Relaxed crystal structures

Ba2V3O8 (Pba2), relaxed in r2SCAN+U:
{"group": "Pba2", "cell": {"a": 8.289, "b": 9.274, "c": 5.263}, "sites": [["Ba", "4c", 0.21, 0.3699, 0], ["V", "2a", 0, 0, 0.4924], ["V", "4c", 0.1366, 0.6398, 0.4927], ["O", "2a", 0, 0, 0.8076], ["O", "2b", 0, 0.5, 0.3616], ["O", "4c", 0.1138, 0.6337, 0.8188], ["O", "4c", 0.1287, 0.828, 0.4269], ["O", "4c", 0.1789, 0.0967, 0.334]]}

Ba2Ti3O8 (Pba2), no spin, relaxed in r2SCAN+U:
{"group": "Pba2", "cell": {"a": 8.753, "b": 9.277, "c": 5.367}, "sites": [["Ba", "4c", 0.2159, 0.3732, 0], ["Ti", "2a", 0, 0, 0.4722], ["Ti", "4c", 0.1319, 0.6377, 0.4849], ["O", "2a", 0, 0, 0.7917], ["O", "2b", 0, 0.5, 0.3454], ["O", "4c", 0.1284, 0.6326, 0.8127], ["O", "4c", 0.0997, 0.8193, 0.3762], ["O", "4c", 0.1869, 0.0891, 0.3469]]}

Tl2V3O8 (P4bm), relaxed in r2SCAN+U:
{"group": "P4bm", "cell": {"a": 8.908, "c": 5.459}, "sites": [["Tl", "4c", 0.172, 0.672, 0], ["V", "2a", 0, 0, 0.461], ["V", "4c", 0.3652, 0.8652, 0.471], ["O", "2a", 0, 0, 0.7534], ["O", "2b", 0.5, 0, 0.3596], ["O", "4c", 0.3661, 0.8661, 0.7706], ["O", "8d", 0.0869, 0.1923, 0.3573]]}

Rb2V3O8 (P4bm), relaxed in r2SCAN+U:
{"group": "P4bm", "cell": {"a": 8.892, "c": 5.73}, "sites": [["Rb", "4c", 0.1673, 0.6673, 0], ["V", "2a", 0, 0, 0.2892], ["V", "4c", 0.3656, 0.8656, 0.4793], ["O", "2a", 0, 0, 1.009], ["O", "2b", 0.5, 0, 0.3704], ["O", "4c", 0.3674, 0.8674, 0.765], ["O", "8d", 0.0842, 0.1942, 0.3692]]}

Na2V3O8 (P4bm), relaxed in r2SCAN+U:
{"group": "P4bm", "cell": {"a": 8.808, "c": 4.896}, "sites": [["Na", "4c", 0.1771, 0.6771, 0], ["V", "2a", 0, 0, 0.42], ["V", "4c", 0.3639, 0.8639, 0.4302], ["O", "2a", 0, 0, 0.7466], ["O", "2b", 0.5, 0, 0.3019], ["O", "4c", 0.3637, 0.8637, 0.7638], ["O", "8d", 0.093, 0.1889, 0.303]]}
